Relaxed structures: amorphous Ge36Sn9Se55

A learned potential made each cell by melting and quenching, and DFT then relaxed it at 0 K.

A cell of the glass, with its volume free (36 Ge, 55 Se and 9 Sn atoms), relaxed in r2SCAN+rVV10:
100
Lattice="13.9832 0 0 0 13.9832 0 0 0 13.9832" pbc="T T T"
Se 8.098 7.549 0.12
Ge 1.482 13.215 0.313
Se 9.245 11.91 0.445
Se 5.852 10.664 0.741
Ge 8.757 0.295 0.776
Se 9.498 4.17 1
Ge 10.358 7.789 0.95
Ge 12.833 1.516 1.105
Sn 11.758 11.461 1.187
Se 4.413 13.93 1.32
Sn 3.315 7.952 1.623
Se 1.59 5.699 1.691
Ge 7.439 9.136 1.752
Se 1.114 11.263 1.988
Ge 10.384 2.124 2.104
Se 1.003 0.928 2.382
Ge 5.478 12.166 2.526
Se 6.571 2.848 2.63
Sn 3.817 2.84 2.696
Ge 9.74 9.561 2.712
Se 6.096 7.635 3.156
Ge 0.231 12.859 3.448
Se 11.809 13.219 3.585
Se 7.39 13.115 3.655
Se 12.764 9.699 4.045
Se 4.06 10.94 4.074
Ge 6.379 1.204 4.323
Se 13.08 5.929 4.251
Se 9.517 7.579 4.31
Se 10.681 3.278 4.35
Sn 8.151 4.492 4.521
Se 3.67 4.815 4.658
Ge 10.784 11.152 4.723
Se 4.084 1.088 4.885
Ge 11.766 7.757 4.946
Ge 5.57 9.22 4.86
Sn 1.991 7.047 4.957
Se 0.283 2.756 5.399
Ge 9.896 1.171 5.492
Se 0.962 12.59 5.683
Ge 1.208 10.066 5.804
Se 7.512 10.158 5.779
Ge 5.643 5.683 5.964
Se 7.564 2.139 6.142
Se 4.442 7.868 6.479
Ge 3.811 12.909 6.554
Sn 13.258 4.833 6.673
Ge 6.539 12.176 6.907
Sn 2.496 3.311 7.106
Ge 13.458 1.228 7.334
Se 11.775 7.849 7.314
Se 11.862 11.618 7.271
Se 8.94 5.312 7.378
Se 1.411 6.098 7.452
Ge 13.312 9.696 7.492
Se 8.717 13.072 7.629
Se 2.876 10.609 7.667
Se 10.9 1.804 7.762
Ge 10.97 4.198 8.065
Se 5.121 4.856 8.258
Ge 9.797 11.036 8.428
Se 3.448 0.516 8.515
Se 0.232 2.996 8.942
Sn 7.732 8.885 9.049
Ge 7.332 4.515 9.063
Se 5.922 11.147 9.069
Se 13.907 13.111 9.52
Ge 2.213 9.92 9.814
Se 7.78 2.335 9.858
Se 13.866 9.238 9.871
Se 3.694 8.101 10.15
Se 10.406 7.986 10.164
Ge 2.134 13.598 10.275
Se 11.218 4.425 10.413
Ge 7.519 12.437 10.51
Se 10.824 11.818 10.673
Se 7.349 6.075 10.842
Ge 5.394 2.153 10.885
Sn 13.31 1.622 11.291
Ge 13.349 11.469 11.333
Se 2.71 11.569 11.465
Ge 9.725 6.021 11.571
Se 7.663 10.006 11.633
Se 5.479 13.672 11.627
Ge 10.034 9.786 11.681
Se 1.988 1.291 11.927
Se 1.346 5.603 11.914
Ge 2.951 7.377 12.27
Ge 8.61 3.243 12.463
Se 9.682 1.068 12.597
Se 6.123 2.809 13.29
Se 11.68 9.198 13.259
Se 1.559 8.915 13.437
Se 4.739 6.787 13.628
Se 12.949 13.487 13.559
Se 13.59 3.36 13.689
Ge 6.379 0.425 13.783
Ge 2.101 4.002 13.836
Ge 11.192 5.589 13.816
Ge 0.107 6.752 13.898

A cell of the glass, with its volume free (36 Ge, 55 Se and 9 Sn atoms), relaxed in r2SCAN+rVV10:
100
Lattice="13.9503 0 0 0 13.9503 0 0 0 13.9503" pbc="T T T"
Se 11.421 0.951 0.049
Se 4.754 10.708 0.358
Se 1.107 1.182 0.737
Ge 13.698 13.055 0.742
Sn 12.838 3.035 1.148
Se 1.49 11.328 1.166
Ge 5.282 4.756 1.326
Se 11.132 10.268 1.516
Ge 8.793 1.646 1.774
Se 9.685 4.059 1.837
Se 3.569 3.133 1.893
Ge 5.05 1.316 2.037
Ge 13.241 8.978 2.015
Sn 9.658 7.952 2.065
Sn 1.792 7.164 2.179
Se 7.642 12.266 2.188
Ge 5.323 11.694 2.448
Se 12.065 6.754 2.547
Se 4.455 6.681 2.667
Se 3.892 13.512 3.078
Ge 7.031 4.544 3.223
Ge 12.933 13.1 3.168
Se 6.876 2.055 3.466
Se 0.881 4.901 3.467
Se 12.644 1.549 3.607
Ge 10.246 1.118 3.906
Se 10.609 12.604 3.89
Se 7.91 8.009 3.992
Se 4.709 10.128 4.111
Ge 4.872 5.155 4.62
Se 1.771 8.149 4.707
Ge 1.043 12.705 4.765
Sn 13.191 6.477 5.137
Se 1.975 2.103 5.161
Ge 2.497 4.438 5.207
Ge 0.674 10.194 5.209
Se 12.164 9.729 5.527
Se 6.867 13.01 5.496
Ge 8.709 9.554 5.654
Ge 6.449 10.694 5.677
Se 8.843 5.276 5.87
Se 12.336 3.804 6.091
Se 9.533 1.344 6.243
Se 5.142 6.814 6.394
Ge 11.16 11.987 6.412
Se 13.394 13.209 6.599
Ge 10.138 3.555 6.931
Ge 3.056 1.44 7.132
Se 5.26 2.316 7.079
Se 1.641 5.565 7.181
Se 3.145 13.058 7.201
Ge 7.155 6.091 7.384
Se 1.156 9.709 7.617
Ge 5.663 13.24 7.638
Se 5.103 10.49 7.767
Se 8.356 8.225 7.926
Ge 12.75 9.087 7.881
Se 11.968 7.026 8.492
Sn 13.355 4.495 8.551
Ge 0.284 11.905 8.719
Se 1.645 2.226 8.928
Ge 6.961 9.88 9.113
Se 8.525 11.631 9.066
Se 8.153 1.227 9.297
Se 10.268 4.227 9.265
Se 12.026 10.805 9.265
Sn 3.085 4.625 9.492
Se 6.752 5.153 9.492
Sn 5.659 2.654 9.74
Se 12.59 0.587 9.924
Ge 1.086 0.174 10.476
Se 1.272 6.362 10.647
Ge 7.585 13.197 10.641
Ge 9.562 2.498 10.812
Ge 3.331 8.024 10.752
Se 5.246 12.986 10.769
Sn 8.752 7.146 11.039
Se 6.224 9.113 11.233
Se 2.322 10.316 11.241
Ge 11.727 1.735 11.78
Se 9.798 9.616 11.853
Se 13.279 3.55 12.093
Se 3.082 3.483 12.248
Ge 1.181 1.976 12.329
Se 10.84 5.642 12.298
Se 9.065 13.439 12.446
Se 7.941 3.072 12.468
Se 13.182 12.198 12.512
Ge 5.384 5.369 12.783
Ge 1.77 5.59 13.004
Ge 0.761 10.432 13.018
Sn 3.636 12.856 13.053
Se 3.756 7.276 13.152
Ge 7.667 9.845 13.186
Se 13.649 8.343 13.379
Ge 9.09 4.816 13.597
Se 7.504 6.66 13.618
Ge 11.027 8.378 13.61
Ge 7.186 12.364 13.741
Se 5.722 0.64 13.779

A cell of the glass, with its volume free (36 Ge, 55 Se and 9 Sn atoms), relaxed in r2SCAN+rVV10:
100
Lattice="14.0935 0 0 0 14.0935 0 0 0 14.0935" pbc="T T T"
Ge 13.578 4.687 0.129
Se 3.147 5.386 0.058
Sn 7.984 11.609 0.253
Ge 11.15 4.655 0.504
Se 5.744 9.735 0.692
Se 9.257 9.211 0.904
Ge 10.391 2.343 0.96
Ge 7.441 4.813 1.018
Se 0.694 8.27 0.982
Ge 11.517 12.736 1.444
Se 13.628 11.598 1.634
Se 12.19 0.928 1.699
Ge 2.919 3.018 1.752
Se 11.039 6.355 2.185
Se 8.519 2.798 2.329
Se 0.171 4.148 2.332
Se 5.968 13.287 2.427
Se 5.32 3.655 2.542
Ge 6.299 8.072 2.503
Ge 5.026 11.155 2.469
Se 2.362 0.359 2.664
Se 3.77 7.382 2.788
Se 2.759 10.733 2.754
Ge 10.807 9.699 2.959
Se 9.953 12.128 3.076
Ge 8.678 6.446 3.474
Ge 4.392 5.35 3.908
Ge 4.528 0.383 4.123
Sn 12.219 4.744 4.059
Se 6.109 9.885 4.238
Sn 0.532 1.056 4.54
Se 9.307 8.537 4.585
Ge 3.591 9.308 4.649
Se 13.583 7.105 4.726
Se 2.632 4.387 5.108
Se 0.797 12.283 5.199
Se 6.043 6.395 5.286
Sn 8.973 1.858 5.39
Se 4.503 12.43 5.647
Se 9.31 4.711 5.798
Se 6.177 2.426 5.915
Se 11.58 10.536 6.036
Sn 1.944 6.742 6.184
Se 7.974 12.927 6.324
Se 11.597 0.249 6.407
Se 2.463 1.384 6.417
Ge 7.022 4.598 6.486
Ge 12.562 8.368 6.477
Ge 2.538 13.153 6.69
Se 12.862 4.058 7.035
Ge 13.579 11.406 6.981
Se 0.449 9.25 7.595
Ge 9.747 13.695 7.72
Ge 13.402 1.456 7.913
Se 10.942 7.496 7.957
Se 7.568 9.568 7.996
Ge 0.47 5.416 8.136
Ge 6.152 12.817 8.081
Ge 6.515 1.36 8.217
Se 8.946 1.828 8.352
Sn 10.643 4.765 8.478
Ge 6.322 4.999 8.811
Se 4.72 6.758 8.86
Ge 2.121 12.527 9.043
Se 13.782 12.691 8.991
Se 1.435 3.564 9.376
Ge 6.638 8.067 9.519
Se 2.956 10.397 9.535
Ge 7.874 11.522 9.536
Se 10.208 12.255 9.498
Se 5.492 2.998 9.7
Sn 12.361 9.426 9.807
Se 8.097 6.141 9.945
Ge 13.645 6.935 9.991
Se 12.173 1.594 10.1
Se 2.947 0.192 10.364
Ge 13.617 3.303 10.758
Se 12.248 5.248 11.053
Ge 4.755 12.651 11.182
Se 1.632 6.894 11.304
Se 6.755 0 11.414
Se 10.11 8.918 11.515
Ge 8.632 3.606 11.747
Se 6.187 8.871 11.676
Ge 7.986 10.462 11.772
Se 0.098 10.669 11.943
Sn 2.709 9.829 12.233
Ge 2.915 3.615 12.333
Se 9.647 1.553 12.959
Se 0.383 2.777 12.979
Se 6.464 3.762 13.035
Se 9.45 5.508 13.236
Se 10.756 12.28 13.275
Ge 10.976 9.861 13.507
Se 3.71 12.226 13.503
Ge 1.082 6.443 13.561
Sn 6.812 1.108 13.824
Se 3.785 1.705 13.84
Ge 13.41 9.902 14.021
Ge 2.009 13.956 14.068

A cell of the glass, with its volume free (36 Ge, 55 Se and 9 Sn atoms), relaxed in r2SCAN+rVV10:
100
Lattice="14.1756 0 0 0 14.1756 0 0 0 14.1756" pbc="T T T"
Sn 1.214 6.949 0.056
Se 14.079 11.696 0.304
Se 12.905 8.29 0.446
Ge 5.175 0.544 0.597
Ge 8.181 5.97 0.73
Se 2.419 3.674 0.804
Se 10.177 0.49 0.937
Ge 9.834 2.819 0.888
Se 2.797 14.068 0.907
Se 7.533 3.48 1.21
Se 2.568 9.143 1.203
Se 5.861 6.862 1.272
Se 9.317 11.781 1.835
Ge 0.24 9.767 1.937
Ge 0.221 3.865 1.977
Ge 7.069 12.512 1.972
Ge 8.315 9.553 2.464
Se 0.371 6.179 2.6
Se 9.835 6.499 2.573
Se 6.293 0.419 2.79
Se 11.087 3.395 2.849
Se 13.598 0.192 2.96
Ge 11.366 1.012 2.963
Se 6.359 10.816 3.529
Ge 0.392 2.185 3.945
Se 3.77 4.778 4.224
Ge 2.35 6.853 4.291
Ge 13.491 10.811 4.291
Se 12.048 8.806 4.354
Se 2.615 1.219 4.557
Ge 9.805 9.519 4.565
Se 7.779 4.135 4.811
Ge 9.351 5.898 4.763
Se 10.305 0.379 4.946
Se 4.666 8.174 5.384
Sn 7.397 12.644 5.497
Se 1.018 9.696 5.747
Ge 11.722 12.679 5.731
Ge 2.907 3.293 5.829
Sn 3.576 10.666 5.855
Se 11.385 5.562 5.979
Se 0.593 6.206 6.056
Se 8.565 7.806 6.052
Se 13.537 2.428 6.155
Se 9.738 11.257 6.269
Ge 2.485 13.477 6.341
Ge 11.149 3.187 6.812
Ge 6.713 4.817 6.789
Se 4.847 14.094 6.832
Ge 5.23 6.789 7.138
Ge 0.988 4.105 7.236
Se 6.601 10.824 7.308
Ge 4.805 3.347 7.441
Ge 10.066 6.867 7.942
Se 11.979 13.73 8.034
Sn 0.715 8.133 8.06
Se 12.38 9.254 8.082
Se 3.613 5.364 8.288
Se 1.461 0.347 8.405
Ge 5.129 12.276 8.364
Se 8.474 0.973 8.469
Se 8.315 4.981 8.546
Se 3.15 10.998 8.574
Ge 14.104 12.425 8.649
Se 12.14 3.771 9.147
Se 5.966 7.948 9.124
Se 9.025 9.279 9.551
Sn 9.895 13.015 9.634
Se 4.964 2.464 9.671
Ge 0.468 2.851 9.712
Ge 13.308 6.005 9.676
Ge 6.718 0.914 10.034
Ge 6.112 5.604 10.167
Ge 11.304 8.992 10.156
Ge 3.778 8.197 10.494
Se 5.906 12.914 10.526
Ge 2.48 13.574 10.613
Sn 9.719 2.866 10.682
Se 0.03 12.965 11.166
Ge 13.332 1.086 11.26
Se 0.589 4.822 11.291
Se 11.692 6.935 11.279
Se 10.944 0.562 11.546
Se 1.007 9.32 11.63
Se 2.642 1.777 11.666
Se 11.437 10.709 11.822
Se 3.907 6.047 11.995
Se 7.672 6.536 12.02
Sn 8.196 9.286 12.108
Se 7.619 1.428 12.213
Se 5.255 9.413 12.287
Ge 13.378 9.953 12.985
Se 10.531 4.12 13.201
Ge 5.609 7.164 13.155
Sn 2.509 10.988 13.327
Ge 5.864 2.784 13.437
Sn 13.239 4.32 13.644
Se 13.568 1.51 13.727
Ge 1.818 1.679 13.86
Se 5.998 12.532 14.049

A cell of the glass, with its volume free (36 Ge, 55 Se and 9 Sn atoms), relaxed in r2SCAN+rVV10:
100
Lattice="14.0842 0 0 0 14.0842 0 0 0 14.0842" pbc="T T T"
Se 6.416 0.974 0.082
Sn 0.212 12.327 0.157
Ge 4.031 1.871 0.325
Se 10.57 5.13 0.583
Se 1.939 9.757 0.61
Ge 10.712 13.612 0.582
Se 8.426 8.443 0.678
Se 6.83 4.743 0.845
Ge 2.846 7.335 0.829
Se 8.892 12.413 1.538
Sn 12.973 6.413 1.742
Se 11.913 9.034 1.672
Se 4.974 8.098 1.895
Ge 12.174 2.593 1.985
Se 2.416 13.399 2.238
Se 0.389 3.392 2.253
Sn 3.932 11.036 2.274
Se 12.149 0.187 2.368
Ge 5.695 5.947 2.55
Ge 8.03 0.401 2.724
Ge 13.285 10.796 2.679
Ge 10.212 3.99 2.905
Se 1.302 7.239 2.99
Se 3.895 4.58 3.093
Sn 9.773 9.916 3.186
Se 5.921 13.194 3.241
Ge 4.06 0.832 3.51
Ge 0.66 9.291 4.015
Se 11.906 5.402 4.211
Ge 13.876 3.982 4.474
Se 7.089 6.393 4.478
Ge 1.44 12.674 4.539
Se 11.829 11.5 4.634
Se 2.626 10.415 4.799
Se 6.825 10.051 4.916
Se 6.732 2.552 4.95
Sn 3.265 6.446 4.997
Se 9.058 13.656 5.062
Se 13.494 1.674 5.165
Sn 6.627 12.561 5.839
Se 3.385 13.796 5.774
Se 13.691 8.157 5.857
Se 10.136 8.288 5.913
Ge 6.525 4.686 6.043
Se 1.245 4.933 5.985
Se 10.183 3.181 6.087
Ge 8.47 1.555 6.236
Ge 11.992 9.741 6.257
Ge 8.111 9.295 6.749
Se 4.336 4.508 6.859
Ge 12.02 1.982 7.012
Ge 2.05 1.423 7.18
Ge 0.566 11.475 7.164
Se 8.009 5.156 7.847
Se 11.391 14.012 7.871
Ge 7.408 7.43 8.175
Se 13.418 3.405 8.289
Se 5.123 7.956 8.362
Se 12.455 10.604 8.435
Se 8.232 11.025 8.357
Se 0.838 13.652 8.433
Se 7.698 1.248 8.45
Se 2.094 10.127 8.662
Sn 5.444 13.694 8.689
Ge 0.038 8.509 8.855
Se 3.93 1.89 9.112
Se 11.451 6.547 9.249
Se 1.765 5.83 9.398
Sn 4.516 5.448 9.499
Sn 5.759 10.542 9.55
Ge 9.974 0.546 9.818
Ge 11.943 4.329 9.912
Ge 2.347 12.297 10.022
Se 9.996 3.027 10.111
Ge 8.362 7.785 10.494
Ge 0.394 1.786 10.957
Se 6.895 13.075 10.966
Se 10.222 9.214 11.086
Ge 2.888 2.051 11.278
Se 0.285 11.908 11.377
Ge 1.514 6.822 11.515
Se 13.936 8.565 11.455
Ge 12.76 13.788 11.46
Se 8.529 5.719 11.691
Ge 11.685 7.17 11.67
Se 6.68 9.035 11.651
Ge 13.397 3.873 11.868
Se 3.632 7.748 12.096
Se 4.198 3.554 12.523
Ge 3.12 10.268 12.508
Se 3.221 14.057 12.649
Ge 8.584 10.179 12.912
Ge 5.529 13.329 12.855
Se 0.728 5.323 13.222
Se 11.691 11.984 13.244
Se 10.07 1.374 13.284
Se 14.058 0.994 13.398
Ge 12.116 2.609 13.634
Se 5.289 11.129 13.749
Ge 8.51 6.198 14.041

A cell of the glass, with its volume free (36 Ge, 55 Se and 9 Sn atoms), relaxed in r2SCAN+rVV10:
100
Lattice="14.0281 0 0 0 14.0281 0 0 0 14.0281" pbc="T T T"
Se 12.77 9.826 0.058
Sn 9.577 0.337 0.234
Ge 12.201 7.429 0.316
Ge 3.572 10.284 0.531
Se 1.918 0.648 0.629
Se 9.742 8.241 0.661
Se 5.635 12.731 0.664
Ge 13.668 2.983 0.902
Se 7.764 5.258 0.944
Se 5.654 9.157 1.069
Se 11.336 4.183 1.3
Ge 4.789 0.861 1.796
Se 9.521 12.126 1.799
Se 12.712 0.889 2.057
Sn 1.504 6.222 2.226
Se 2.24 11.123 2.36
Ge 9.017 6.67 2.463
Se 7.195 1.128 2.639
Sn 10.305 1.999 2.734
Se 12.688 7.496 2.842
Se 4.081 5.089 3.131
Ge 11.206 5.705 3.158
Sn 7.113 12.311 3.282
Se 12.518 11.342 3.621
Ge 3.225 2.803 3.679
Se 0.71 3.784 3.799
Se 7.832 8.032 3.949
Ge 10.627 13.052 3.87
Se 2.062 7.905 4.174
Se 1.157 0.287 4.296
Se 8.056 4.239 4.334
Ge 10.052 9.722 4.282
Ge 13.207 1.856 4.409
Ge 3.396 11.472 4.392
Ge 6.211 2.502 4.492
Se 4.507 13.55 4.604
Se 5.114 9.903 4.864
Ge 13.907 12.446 5.144
Ge 3.174 6.082 5.24
Se 11.372 5.058 5.408
Se 9.048 11.773 5.37
Ge 9.584 2.773 5.809
Se 1.673 11.156 6.064
Se 7.429 1.137 6.209
Sn 8.229 6.267 6.249
Se 3.18 2.74 6.262
Sn 12.841 7.334 6.297
Ge 2.695 0.244 6.399
Sn 1.046 4.561 6.492
Se 5.492 5.797 6.484
Se 10.498 8.746 6.564
Se 12.448 13.34 6.758
Ge 4.944 10.104 7.241
Se 3.206 8.617 7.926
Se 9.076 3.884 8.026
Ge 0.227 0.484 8.057
Ge 7 2.643 8.095
Se 6.858 8.924 8.079
Se 13.519 2.804 8.201
Ge 11.199 10.581 8.198
Se 4.879 12.256 8.171
Ge 5.113 7.213 8.402
Se 13.615 9.789 8.362
Se 12.134 6.134 8.797
Se 9.331 13.239 8.955
Se 2.718 4.94 9.113
Sn 4.399 2.798 9.204
Ge 9.718 6.82 9.707
Ge 7.908 1.001 9.797
Ge 12.762 8.188 9.837
Ge 6.586 11.517 9.875
Se 12.974 13.587 10.049
Ge 0.716 3.73 10.43
Se 10.696 9.135 10.493
Ge 4.332 6.277 10.611
Se 5.97 4.383 10.84
Ge 10.681 13.967 10.762
Se 1.986 1.369 10.898
Se 6.152 13.843 11.087
Se 9.562 1.961 11.297
Se 4.757 10.211 11.325
Se 0.32 7.414 11.382
Se 10.315 5.568 11.816
Se 7.136 7.555 11.769
Se 1.229 11.387 11.867
Ge 13.886 0.607 12.081
Se 12.683 2.575 12.554
Se 8.316 10.965 12.647
Ge 3.619 12.051 12.704
Ge 0.617 9.281 12.831
Se 11.079 12.764 12.752
Ge 6.445 9.561 12.89
Ge 2.823 2.151 13.074
Se 2.176 4.402 13.088
Ge 7.39 13.168 13.143
Ge 8.746 6.568 13.229
Sn 4.854 5.033 13.382
Se 5.155 2.223 13.566
Ge 0.207 12.9 13.854
Se 2.427 8.234 13.963
